Relaxed structures from a DFT study of the reaction O-H* + MoO2Cl2 → O-MoO2Cl* + HCl (first ligand exchange) on hydroxylated monoclinic HfO2(001), with 7.6 bridging OH per nm²

They can include metastable forms and reference structures, such as a clean host or a free molecule. Learned potentials proposed many of the starting structures, and made any amorphous part.

A slab (Cl2H16Hf32MoO74), relaxed in r2SCAN+rVV10 with the first 36 atoms held:
125
Lattice="10.179 0 0 0 10.3684 0 0 0 27.5" pbc="T T F"
H 3.292 1.962 6
H 8.381 1.962 6.001
H 3.289 7.146 6
H 8.379 7.145 6
O 3.831 1.323 6.473
O 8.92 1.323 6.473
O 3.829 6.508 6.472
O 8.919 6.507 6.472
H 0.565 0.193 6.641
H 5.654 0.192 6.641
H 0.564 5.377 6.64
H 5.653 5.374 6.643
O 4.339 3.886 6.775
O 9.429 3.885 6.775
O 4.34 9.069 6.774
O 9.429 9.069 6.774
O 1.188 0.791 7.1
O 6.277 0.791 7.099
O 1.187 5.975 7.099
O 6.276 5.973 7.1
Hf 2.993 4.966 7.691
Hf 8.083 4.966 7.691
Hf 2.994 10.15 7.691
Hf 8.083 10.15 7.691
Hf 5.069 2.405 7.925
Hf 10.159 2.406 7.924
Hf 5.069 7.59 7.924
Hf 10.158 7.59 7.924
O 1.733 3.438 8.218
O 6.823 3.437 8.218
O 1.733 8.621 8.218
O 6.823 8.621 8.218
O 3.591 1.225 9.029
O 8.681 1.225 9.029
O 3.591 6.409 9.028
O 8.681 6.409 9.028
O 4.032 3.887 9.322
O 9.125 3.887 9.317
O 4.034 9.069 9.306
O 9.123 9.069 9.307
O 0.818 1.642 9.824
O 5.907 1.644 9.828
O 0.818 6.823 9.832
O 5.903 6.826 9.838
Hf 2.457 2.776 10.205
Hf 7.55 2.776 10.206
Hf 2.465 7.952 10.199
Hf 7.552 7.955 10.198
Hf 4.701 0.217 10.644
Hf 9.783 0.22 10.646
Hf 4.705 5.4 10.667
Hf 9.797 5.4 10.66
O 1.291 9.436 10.936
O 6.384 9.44 10.938
O 1.304 4.264 10.959
O 6.391 4.262 10.953
O 3.132 1.329 11.587
O 8.219 1.33 11.595
O 3.127 6.513 11.618
O 8.222 6.512 11.605
O 3.621 3.849 11.904
O 8.719 3.845 11.89
O 3.618 9.022 11.861
O 8.703 9.025 11.869
O 0.376 0.923 12.492
O 5.454 0.908 12.512
O 0.373 6.097 12.534
O 5.453 6.083 12.543
Hf 7.159 4.947 12.845
Hf 2.06 4.952 12.849
Hf 7.136 10.127 12.814
Hf 2.06 10.151 12.786
Hf 4.311 2.402 13.272
Hf 9.384 2.393 13.271
Hf 4.275 7.574 13.273
Hf 9.337 7.564 13.264
O 0.899 3.482 13.611
O 5.977 3.496 13.611
O 0.818 8.732 13.625
O 5.916 8.703 13.621
O 2.733 1.276 14.15
O 7.808 1.277 14.159
O 2.684 6.467 14.233
O 7.781 6.466 14.188
O 3.149 9.135 14.401
O 8.234 9.122 14.425
O 3.22 3.947 14.517
O 8.287 3.958 14.479
O 10.145 1.644 15.187
O 5.034 1.725 15.222
O 10.058 6.948 15.223
O 4.957 6.94 15.254
Hf 1.686 2.714 15.51
Hf 6.8 2.741 15.526
Hf 1.597 8.009 15.453
Hf 6.741 7.944 15.558
Hf 3.784 0.199 15.751
Hf 8.833 0.186 15.781
Hf 3.786 5.408 15.862
Hf 8.808 5.436 15.898
O 0.353 4.173 16.213
O 5.516 4.303 16.272
O 5.595 9.609 16.338
O 0.478 9.588 16.368
O 2.464 1.283 16.716
O 7.517 1.284 16.715
O 2.138 6.412 16.718
O 7.368 6.475 16.713
H 1.122 10.238 16.721
O 2.958 8.933 16.847
H 6.22 10.217 16.785
H 6.053 4.808 16.912
O 7.892 3.857 17.035
O 8.038 8.996 16.97
O 2.705 3.911 17.107
H 0.687 4.467 17.071
H 8.512 8.385 17.542
H 3.225 3.284 17.624
H 8.381 3.255 17.6
H 2.856 8.883 17.805
O 4.173 5.913 18.06
Cl 10.076 6.058 18.451
Mo 2.51 6.114 18.577
O 2.486 7.601 19.357
Cl 2.293 4.563 20.23

A slab (Cl2H16Hf32MoO74), relaxed in r2SCAN+rVV10 with the first 36 atoms held:
125
Lattice="10.179 0 0 0 10.3684 0 0 0 27.5" pbc="T T F"
H 3.292 1.962 6
H 8.381 1.962 6.001
H 3.289 7.146 6
H 8.379 7.145 6
O 3.831 1.323 6.473
O 8.92 1.323 6.473
O 3.829 6.508 6.472
O 8.919 6.507 6.472
H 0.565 0.193 6.641
H 5.654 0.192 6.641
H 0.564 5.377 6.64
H 5.653 5.374 6.643
O 4.339 3.886 6.775
O 9.429 3.885 6.775
O 4.34 9.069 6.774
O 9.429 9.069 6.774
O 1.188 0.791 7.1
O 6.277 0.791 7.099
O 1.187 5.975 7.099
O 6.276 5.973 7.1
Hf 2.993 4.966 7.691
Hf 8.083 4.966 7.691
Hf 2.994 10.15 7.691
Hf 8.083 10.15 7.691
Hf 5.069 2.405 7.925
Hf 10.159 2.406 7.924
Hf 5.069 7.59 7.924
Hf 10.158 7.59 7.924
O 1.733 3.438 8.218
O 6.823 3.437 8.218
O 1.733 8.621 8.218
O 6.823 8.621 8.218
O 3.591 1.225 9.029
O 8.681 1.225 9.029
O 3.591 6.409 9.028
O 8.681 6.409 9.028
O 4.034 3.886 9.321
O 9.12 3.887 9.326
O 4.032 9.066 9.308
O 9.124 9.068 9.304
O 0.822 1.64 9.822
O 5.912 1.635 9.81
O 0.817 6.821 9.835
O 5.911 6.815 9.827
Hf 2.458 2.778 10.21
Hf 7.543 2.775 10.206
Hf 2.463 7.954 10.2
Hf 7.555 7.951 10.198
Hf 4.693 0.224 10.641
Hf 9.793 0.218 10.64
Hf 4.708 5.401 10.663
Hf 9.796 5.401 10.67
O 1.291 9.434 10.944
O 6.374 9.43 10.937
O 1.297 4.254 10.965
O 6.386 4.253 10.972
O 3.13 1.331 11.595
O 8.226 1.33 11.583
O 3.133 6.512 11.61
O 8.22 6.513 11.617
O 3.628 3.851 11.902
O 8.707 3.851 11.917
O 3.61 9.027 11.874
O 8.705 9.024 11.856
O 0.374 0.922 12.499
O 5.485 0.959 12.457
O 0.372 6.096 12.54
O 5.474 6.116 12.523
Hf 2.045 10.129 12.818
Hf 7.148 10.161 12.775
Hf 2.071 4.947 12.859
Hf 7.149 4.957 12.856
Hf 4.298 2.388 13.276
Hf 9.406 2.399 13.274
Hf 4.239 7.556 13.267
Hf 9.367 7.577 13.271
O 0.877 3.512 13.63
O 5.964 3.525 13.649
O 0.814 8.723 13.638
O 5.877 8.763 13.629
O 7.829 1.285 14.145
O 2.721 1.276 14.159
O 2.687 6.464 14.2
O 7.781 6.475 14.229
O 3.14 9.113 14.437
O 8.224 9.155 14.38
O 3.189 3.953 14.507
O 8.305 3.95 14.545
O 5.107 1.56 15.12
O 10.15 1.684 15.205
O 4.99 6.908 15.211
O 10.046 6.936 15.256
Hf 6.686 8.033 15.421
Hf 1.703 2.749 15.531
Hf 6.784 2.699 15.505
Hf 1.652 7.94 15.564
Hf 3.757 0.187 15.777
Hf 8.872 0.197 15.762
Hf 3.73 5.428 15.947
Hf 8.857 5.425 15.894
O 5.305 3.959 16.277
O 0.365 4.265 16.296
O 5.556 9.542 16.402
O 0.475 9.573 16.384
O 2.491 1.328 16.717
O 7.593 1.318 16.721
O 2.311 6.501 16.733
O 7.203 6.454 16.684
O 8.03 8.939 16.866
H 1.1 10.127 16.888
H 6.185 10.084 16.912
H 0.89 4.688 17.001
O 2.917 9.026 16.987
O 2.715 3.893 17.092
O 7.694 3.988 17.126
H 5.462 4 17.225
H 8.495 8.42 17.532
H 3.171 3.226 17.612
H 3.37 8.408 17.565
H 8.196 3.417 17.72
O 4.971 5.858 17.944
Mo 6.64 6.031 18.445
Cl 9.348 6.141 18.424
O 6.646 7.478 19.279
Cl 6.822 4.426 20.063

A slab (Cl2H16Hf32MoO74), relaxed in r2SCAN+rVV10 with the first 36 atoms held:
125
Lattice="10.179 0 0 0 10.3684 0 0 0 27.5" pbc="T T F"
H 3.292 1.962 6
H 8.381 1.962 6.001
H 3.289 7.146 6
H 8.379 7.145 6
O 3.831 1.323 6.473
O 8.92 1.323 6.473
O 3.829 6.508 6.472
O 8.919 6.507 6.472
H 0.565 0.193 6.641
H 5.654 0.192 6.641
H 0.564 5.377 6.64
H 5.653 5.374 6.643
O 4.339 3.886 6.775
O 9.429 3.885 6.775
O 4.34 9.069 6.774
O 9.429 9.069 6.774
O 1.188 0.791 7.1
O 6.277 0.791 7.099
O 1.187 5.975 7.099
O 6.276 5.973 7.1
Hf 2.993 4.966 7.691
Hf 8.083 4.966 7.691
Hf 2.994 10.15 7.691
Hf 8.083 10.15 7.691
Hf 5.069 2.405 7.925
Hf 10.159 2.406 7.924
Hf 5.069 7.59 7.924
Hf 10.158 7.59 7.924
O 1.733 3.438 8.218
O 6.823 3.437 8.218
O 1.733 8.621 8.218
O 6.823 8.621 8.218
O 3.591 1.225 9.029
O 8.681 1.225 9.029
O 3.591 6.409 9.028
O 8.681 6.409 9.028
O 4.033 3.888 9.319
O 9.126 3.887 9.314
O 4.033 9.069 9.308
O 9.124 9.069 9.307
O 0.817 1.642 9.826
O 5.904 1.648 9.834
O 0.819 6.823 9.831
O 5.9 6.831 9.84
Hf 2.458 2.775 10.204
Hf 7.551 2.776 10.205
Hf 2.465 7.953 10.201
Hf 7.553 7.956 10.197
Hf 4.7 0.216 10.647
Hf 9.784 0.22 10.647
Hf 4.705 5.4 10.665
Hf 9.796 5.4 10.658
O 6.397 4.27 10.941
O 1.291 9.436 10.94
O 6.388 9.445 10.935
O 1.303 4.262 10.958
O 3.131 1.329 11.589
O 8.218 1.329 11.596
O 3.125 6.512 11.623
O 8.223 6.512 11.6
O 3.622 3.847 11.896
O 8.721 3.843 11.884
O 3.616 9.021 11.866
O 8.706 9.025 11.866
O 0.374 0.918 12.501
O 5.446 0.896 12.523
O 0.372 6.096 12.532
O 5.449 6.075 12.544
Hf 7.159 4.947 12.835
Hf 2.058 4.95 12.845
Hf 2.061 10.147 12.792
Hf 7.138 10.128 12.812
Hf 4.31 2.405 13.268
Hf 9.384 2.394 13.272
Hf 4.273 7.568 13.277
Hf 9.347 7.569 13.261
O 0.895 3.482 13.614
O 5.994 3.474 13.585
O 0.829 8.728 13.63
O 5.923 8.689 13.607
O 2.73 1.278 14.154
O 7.806 1.278 14.161
O 2.67 6.466 14.248
O 7.79 6.468 14.176
O 3.156 9.131 14.416
O 8.235 9.126 14.419
O 3.214 3.961 14.493
O 8.292 3.96 14.469
O 10.132 1.671 15.209
O 5.017 1.751 15.237
O 4.946 6.945 15.243
O 10.067 6.946 15.222
Hf 1.693 2.717 15.515
Hf 6.794 2.746 15.522
Hf 6.732 7.942 15.541
Hf 1.609 8.002 15.472
Hf 3.777 0.206 15.755
Hf 8.826 0.191 15.781
Hf 3.757 5.408 15.864
Hf 8.813 5.432 15.872
O 0.395 4.223 16.248
O 5.544 4.357 16.212
O 5.594 9.614 16.311
O 0.47 9.592 16.361
O 2.436 1.27 16.716
O 7.504 1.284 16.713
H 6.126 4.94 16.745
O 7.346 6.444 16.681
H 1.112 10.256 16.696
O 2.174 6.431 16.783
H 6.217 10.217 16.77
O 2.945 8.963 16.881
O 7.921 3.854 17.018
H 0.864 4.592 17.005
O 8.026 8.984 16.956
O 2.799 3.886 17.061
H 8.514 8.39 17.534
H 8.415 3.239 17.566
H 3.278 3.282 17.636
H 2.761 9.028 17.827
Cl 4.523 6.241 18.396
Cl 9.909 6.368 18.39
Mo 2.151 6.43 18.765
O 2.159 7.926 19.551
O 2.083 5.186 19.898

A slab (Cl2H16Hf32MoO74), relaxed in r2SCAN+rVV10 with the first 36 atoms held:
125
Lattice="10.179 0 0 0 10.3684 0 0 0 27.5" pbc="T T F"
H 3.292 1.962 6
H 8.381 1.962 6.001
H 3.289 7.146 6
H 8.379 7.145 6
O 3.831 1.323 6.473
O 8.92 1.324 6.473
O 3.829 6.508 6.472
O 8.919 6.507 6.472
H 0.565 0.193 6.641
H 5.654 0.192 6.641
H 0.564 5.377 6.64
H 5.653 5.374 6.643
O 4.339 3.886 6.775
O 9.429 3.885 6.775
O 4.34 9.07 6.774
O 9.429 9.07 6.774
O 1.188 0.791 7.1
O 6.277 0.791 7.099
O 1.187 5.975 7.099
O 6.276 5.973 7.1
Hf 2.993 4.966 7.691
Hf 8.083 4.966 7.691
Hf 2.994 10.15 7.691
Hf 8.083 10.15 7.691
Hf 5.069 2.406 7.925
Hf 10.158 2.406 7.924
Hf 5.069 7.59 7.924
Hf 10.158 7.59 7.924
O 1.733 3.438 8.218
O 6.823 3.437 8.218
O 1.733 8.621 8.218
O 6.823 8.621 8.218
O 3.591 1.225 9.029
O 8.681 1.225 9.029
O 3.592 6.409 9.028
O 8.681 6.409 9.028
O 4.034 3.886 9.307
O 9.124 3.886 9.307
O 4.037 9.072 9.312
O 9.123 9.072 9.316
O 0.81 1.648 9.841
O 5.905 1.645 9.836
O 0.814 6.833 9.835
O 5.904 6.831 9.833
Hf 2.463 2.771 10.197
Hf 7.556 2.769 10.202
Hf 2.463 7.959 10.203
Hf 7.549 7.96 10.204
Hf 4.695 5.402 10.649
Hf 9.79 5.4 10.647
Hf 4.708 0.215 10.657
Hf 9.793 0.215 10.663
O 1.299 4.262 10.934
O 6.385 4.256 10.937
O 1.309 9.457 10.936
O 6.401 9.457 10.947
O 3.134 1.327 11.6
O 8.214 1.327 11.624
O 3.128 6.513 11.595
O 8.218 6.512 11.591
O 3.616 3.838 11.865
O 8.707 3.835 11.865
O 3.634 9.025 11.877
O 8.715 9.028 11.889
O 0.357 0.887 12.546
O 5.455 0.898 12.542
O 0.354 6.076 12.525
O 5.451 6.081 12.516
Hf 2.05 4.944 12.811
Hf 7.151 4.962 12.792
Hf 2.068 10.129 12.829
Hf 7.151 10.132 12.843
Hf 4.256 2.384 13.259
Hf 9.364 2.385 13.277
Hf 4.297 7.582 13.268
Hf 9.397 7.588 13.267
O 0.836 3.504 13.608
O 5.927 3.529 13.622
O 0.907 8.648 13.576
O 6.011 8.63 13.577
O 2.697 1.283 14.174
O 2.721 6.461 14.161
O 7.818 6.461 14.159
O 7.763 1.281 14.251
O 3.149 3.944 14.418
O 8.247 3.949 14.414
O 3.201 9.145 14.452
O 8.31 9.15 14.483
O 4.968 1.775 15.23
O 10.038 1.766 15.246
O 5.026 6.893 15.236
O 10.103 6.937 15.242
Hf 1.645 2.763 15.544
Hf 6.699 2.812 15.467
Hf 1.71 7.922 15.515
Hf 6.785 7.903 15.515
Hf 3.739 5.378 15.782
Hf 8.865 5.386 15.759
Hf 3.717 0.246 15.855
Hf 8.867 0.217 15.862
O 5.536 9.495 16.165
O 0.488 9.557 16.192
O 0.506 4.432 16.317
O 5.571 4.419 16.342
H 6.112 10.115 16.64
O 2.249 1.258 16.681
H 6.213 5.086 16.676
O 7.511 6.436 16.716
O 2.401 6.456 16.711
H 1.072 10.166 16.698
O 7.238 1.208 16.779
H 1.131 5.048 16.755
O 8.039 3.751 16.874
O 2.947 3.8 16.954
O 2.877 9.02 16.99
O 7.926 9.044 17.032
H 3.435 3.203 17.531
H 3.348 8.431 17.583
H 8.377 8.453 17.642
H 7.867 3.805 17.823
Cl 9.587 1.023 18.387
Cl 4.804 1.186 18.403
Mo 7.205 1.203 18.776
O 7.257 2.695 19.566
O 7.167 10.328 19.908

A slab (ClH15Hf32MoO74), relaxed in r2SCAN+rVV10 with the first 36 atoms held:
123
Lattice="10.179 0 0 0 10.3684 0 0 0 27.5" pbc="T T F"
H 3.292 1.962 6
H 8.381 1.962 6.001
H 3.289 7.146 6
H 8.379 7.145 6
O 3.831 1.323 6.473
O 8.92 1.323 6.473
O 3.829 6.508 6.472
O 8.919 6.507 6.472
H 0.565 0.193 6.641
H 5.654 0.192 6.641
H 0.564 5.377 6.64
H 5.653 5.374 6.643
O 4.339 3.886 6.775
O 9.429 3.885 6.775
O 4.34 9.069 6.774
O 9.429 9.069 6.774
O 1.188 0.791 7.1
O 6.277 0.791 7.099
O 1.187 5.975 7.099
O 6.276 5.973 7.1
Hf 2.993 4.966 7.691
Hf 8.083 4.966 7.691
Hf 2.994 10.15 7.691
Hf 8.083 10.15 7.691
Hf 5.069 2.405 7.925
Hf 10.159 2.406 7.924
Hf 5.069 7.59 7.924
Hf 10.158 7.59 7.924
O 1.733 3.438 8.218
O 6.823 3.437 8.218
O 1.733 8.621 8.218
O 6.823 8.621 8.218
O 3.591 1.225 9.029
O 8.681 1.225 9.029
O 3.591 6.409 9.028
O 8.681 6.409 9.028
O 4.032 3.887 9.317
O 9.125 3.887 9.318
O 4.033 9.07 9.309
O 9.124 9.071 9.308
O 0.816 1.644 9.831
O 5.905 1.645 9.832
O 0.816 6.825 9.837
O 5.903 6.827 9.832
Hf 2.458 2.777 10.207
Hf 7.552 2.771 10.204
Hf 2.463 7.957 10.202
Hf 7.553 7.954 10.197
Hf 9.789 0.218 10.649
Hf 4.696 0.219 10.652
Hf 4.7 5.402 10.654
Hf 9.798 5.398 10.664
O 6.394 4.266 10.941
O 1.295 9.441 10.944
O 6.383 9.441 10.939
O 1.303 4.258 10.964
O 3.126 1.334 11.6
O 8.222 1.328 11.593
O 3.131 6.512 11.602
O 8.223 6.512 11.599
O 3.627 3.847 11.893
O 8.714 3.842 11.896
O 3.617 9.027 11.869
O 8.707 9.027 11.864
O 0.368 0.908 12.521
O 5.446 0.904 12.521
O 0.364 6.083 12.547
O 5.458 6.086 12.526
Hf 7.138 4.938 12.82
Hf 2.056 10.133 12.818
Hf 7.141 10.14 12.804
Hf 2.075 4.955 12.856
Hf 4.277 2.4 13.275
Hf 9.4 2.394 13.276
Hf 4.272 7.572 13.265
Hf 9.367 7.585 13.254
O 0.88 3.507 13.637
O 5.984 3.461 13.59
O 0.842 8.696 13.617
O 5.94 8.702 13.623
O 2.711 1.288 14.175
O 7.816 1.27 14.161
O 2.71 6.483 14.185
O 7.791 6.457 14.172
O 3.158 9.141 14.426
O 8.248 9.132 14.42
O 8.284 3.927 14.486
O 3.201 3.968 14.488
O 5.024 1.686 15.235
O 10.107 1.737 15.246
O 4.987 6.954 15.215
O 10.035 6.948 15.254
Hf 1.704 2.748 15.55
Hf 6.754 2.703 15.503
Hf 1.65 7.937 15.537
Hf 6.738 7.949 15.493
Hf 3.737 0.184 15.801
Hf 8.864 0.197 15.782
Hf 8.854 5.396 15.765
Hf 3.761 5.448 15.916
O 5.652 4.333 16.206
O 0.437 4.376 16.335
O 0.495 9.596 16.338
O 5.571 9.56 16.347
O 2.347 1.223 16.711
O 7.561 1.32 16.727
H 1.076 5.053 16.683
O 2.201 6.407 16.677
O 7.373 6.377 16.704
H 1.133 10.242 16.726
H 6.198 10.146 16.811
O 8.032 8.944 16.905
O 2.955 3.777 16.961
O 2.952 8.946 16.957
O 7.924 3.925 17.125
H 3.439 8.332 17.516
H 8.376 3.275 17.676
H 8.261 8.52 17.736
H 3.083 3.46 17.857
O 4.733 6.022 17.865
Mo 6.186 5.045 17.959
O 5.79 3.697 18.895
Cl 7.566 6.021 19.567

A slab (ClH15Hf32MoO74), relaxed in r2SCAN+rVV10 with the first 36 atoms held:
123
Lattice="10.179 0 0 0 10.3684 0 0 0 27.5" pbc="T T F"
H 3.292 1.962 6
H 8.381 1.962 6.001
H 3.289 7.146 6
H 8.379 7.145 6
O 3.831 1.323 6.473
O 8.92 1.323 6.473
O 3.829 6.508 6.472
O 8.919 6.507 6.472
H 0.565 0.193 6.641
H 5.654 0.192 6.641
H 0.564 5.377 6.64
H 5.653 5.374 6.643
O 4.339 3.886 6.775
O 9.429 3.885 6.775
O 4.34 9.069 6.774
O 9.429 9.069 6.774
O 1.188 0.791 7.1
O 6.277 0.791 7.099
O 1.187 5.975 7.099
O 6.276 5.973 7.1
Hf 2.993 4.966 7.691
Hf 8.083 4.966 7.691
Hf 2.994 10.15 7.691
Hf 8.083 10.15 7.691
Hf 5.069 2.405 7.925
Hf 10.159 2.406 7.924
Hf 5.069 7.59 7.924
Hf 10.158 7.59 7.924
O 1.733 3.438 8.218
O 6.823 3.437 8.218
O 1.733 8.621 8.218
O 6.823 8.621 8.218
O 3.591 1.225 9.029
O 8.681 1.225 9.029
O 3.591 6.409 9.028
O 8.681 6.409 9.028
O 4.035 3.887 9.308
O 9.124 3.886 9.311
O 4.037 9.071 9.312
O 9.12 9.071 9.318
O 0.814 1.642 9.834
O 5.908 1.641 9.835
O 0.816 6.828 9.83
O 5.904 6.83 9.83
Hf 2.462 2.771 10.196
Hf 7.554 2.772 10.205
Hf 2.464 7.954 10.201
Hf 7.546 7.96 10.206
Hf 4.71 0.213 10.659
Hf 9.787 0.217 10.658
Hf 4.697 5.404 10.65
Hf 9.79 5.403 10.651
O 1.297 4.261 10.936
O 6.388 4.264 10.936
O 1.298 9.442 10.939
O 6.392 9.44 10.966
O 3.136 1.327 11.595
O 8.216 1.327 11.615
O 3.131 6.512 11.596
O 8.217 6.515 11.598
O 3.616 3.841 11.866
O 8.708 3.839 11.875
O 3.628 9.022 11.878
O 8.711 9.03 11.899
O 0.366 0.901 12.523
O 5.459 0.904 12.536
O 0.358 6.091 12.524
O 5.463 6.102 12.515
Hf 2.046 4.944 12.814
Hf 7.156 4.967 12.799
Hf 2.052 10.117 12.815
Hf 7.158 10.139 12.858
Hf 4.261 2.386 13.248
Hf 9.373 2.38 13.278
Hf 4.298 7.582 13.275
Hf 9.379 7.587 13.282
O 0.846 3.509 13.608
O 5.928 3.529 13.593
O 0.871 8.673 13.609
O 5.967 8.694 13.644
O 2.7 1.266 14.158
O 7.782 1.285 14.228
O 2.719 6.453 14.163
O 7.801 6.468 14.179
O 3.164 3.932 14.432
O 8.248 3.961 14.437
O 3.179 9.117 14.438
O 8.296 9.143 14.501
O 10.092 1.737 15.215
O 4.989 1.76 15.227
O 10.1 6.9 15.248
O 5.016 6.921 15.252
Hf 1.684 2.745 15.529
Hf 6.695 2.828 15.458
Hf 1.69 7.925 15.53
Hf 6.778 7.938 15.548
Hf 3.733 0.214 15.789
Hf 3.731 5.402 15.789
Hf 8.843 5.396 15.794
Hf 8.871 0.239 15.908
O 0.465 4.353 16.301
O 5.562 4.42 16.336
O 0.477 9.508 16.273
O 5.537 9.554 16.332
O 2.44 1.33 16.711
H 6.193 5.054 16.744
O 7.488 6.449 16.729
O 2.436 6.511 16.726
O 7.371 1.393 16.762
H 1.031 4.812 16.945
H 0.991 9.993 16.942
H 6.118 10.046 16.935
O 8.001 3.762 16.997
O 2.889 3.87 16.988
O 2.879 9.057 17.001
O 7.924 9.055 17.035
H 3.392 8.415 17.496
H 3.345 3.24 17.55
H 8.352 8.512 17.7
O 9.533 1.018 17.895
Mo 8.475 2.397 18.227
O 7.336 2.047 19.41
Cl 9.91 3.786 19.369

A slab (ClH15Hf32MoO74), relaxed in r2SCAN+rVV10 with the first 36 atoms held:
123
Lattice="10.179 0 0 0 10.3684 0 0 0 27.5" pbc="T T F"
H 3.292 1.962 6
H 8.381 1.962 6.001
H 3.289 7.146 6
H 8.379 7.145 6
O 3.831 1.323 6.473
O 8.92 1.324 6.473
O 3.829 6.508 6.472
O 8.919 6.507 6.472
H 0.565 0.193 6.641
H 5.654 0.192 6.641
H 0.564 5.377 6.64
H 5.653 5.374 6.643
O 4.339 3.886 6.775
O 9.429 3.885 6.775
O 4.34 9.07 6.774
O 9.429 9.07 6.774
O 1.188 0.791 7.1
O 6.277 0.791 7.099
O 1.187 5.975 7.099
O 6.276 5.973 7.1
Hf 2.993 4.966 7.691
Hf 8.083 4.966 7.691
Hf 2.994 10.15 7.691
Hf 8.083 10.15 7.691
Hf 5.069 2.406 7.925
Hf 10.158 2.406 7.924
Hf 5.069 7.59 7.924
Hf 10.158 7.59 7.924
O 1.733 3.438 8.218
O 6.823 3.437 8.218
O 1.733 8.621 8.218
O 6.823 8.621 8.218
O 3.591 1.225 9.029
O 8.681 1.225 9.029
O 3.592 6.409 9.028
O 8.681 6.409 9.028
O 4.035 3.887 9.32
O 9.124 3.888 9.314
O 4.035 9.071 9.306
O 9.123 9.069 9.307
O 0.815 1.647 9.833
O 5.905 1.646 9.832
O 0.814 6.829 9.834
O 5.902 6.828 9.841
Hf 2.461 2.773 10.204
Hf 7.55 2.777 10.205
Hf 2.465 7.953 10.198
Hf 7.552 7.956 10.201
Hf 4.702 0.218 10.647
Hf 9.787 0.216 10.65
Hf 4.707 5.398 10.669
Hf 9.791 5.402 10.653
O 1.31 4.274 10.94
O 1.296 9.439 10.937
O 6.388 9.445 10.939
O 6.392 4.261 10.957
O 3.133 1.328 11.588
O 8.216 1.331 11.598
O 3.128 6.513 11.613
O 8.223 6.512 11.599
O 3.623 3.843 11.9
O 8.719 3.844 11.881
O 3.621 9.024 11.863
O 8.707 9.024 11.868
O 0.357 0.894 12.514
O 5.453 0.902 12.524
O 0.367 6.083 12.536
O 5.45 6.079 12.552
Hf 2.045 4.937 12.829
Hf 7.166 4.952 12.849
Hf 7.141 10.128 12.818
Hf 2.062 10.151 12.798
Hf 4.312 2.397 13.277
Hf 9.366 2.39 13.263
Hf 4.274 7.583 13.261
Hf 9.356 7.572 13.264
O 0.912 3.431 13.563
O 5.973 3.507 13.629
O 0.85 8.713 13.63
O 5.933 8.682 13.608
O 2.737 1.269 14.154
O 7.797 1.28 14.171
O 2.686 6.457 14.213
O 7.81 6.474 14.177
O 3.162 9.133 14.415
O 8.245 9.132 14.422
O 3.2 3.933 14.496
O 8.296 3.955 14.465
O 10.113 1.67 15.214
O 5.028 1.755 15.249
O 10.079 6.976 15.227
O 4.942 6.943 15.261
Hf 1.623 2.736 15.519
Hf 6.808 2.758 15.548
Hf 6.749 7.924 15.537
Hf 1.634 7.981 15.471
Hf 3.781 0.222 15.764
Hf 8.826 0.181 15.795
Hf 3.78 5.38 15.772
Hf 8.877 5.417 15.904
O 0.539 4.339 16.136
O 5.546 4.401 16.305
O 5.598 9.604 16.313
O 0.49 9.581 16.356
O 7.474 1.249 16.713
O 2.484 1.332 16.721
H 6.189 5.079 16.66
O 7.304 6.398 16.666
H 6.228 10.234 16.729
O 2.265 6.37 16.783
H 1.12 10.216 16.753
O 2.968 8.924 16.865
O 8.007 3.81 16.994
O 8.046 8.943 16.954
O 2.861 3.963 17.154
H 8.519 8.337 17.531
H 8.484 3.27 17.634
H 3.283 3.283 17.694
H 2.981 8.733 17.805
O 9.858 6.065 17.863
Mo 1.191 5.195 17.966
Cl 0.473 3.107 18.839
O 1.953 5.644 19.404
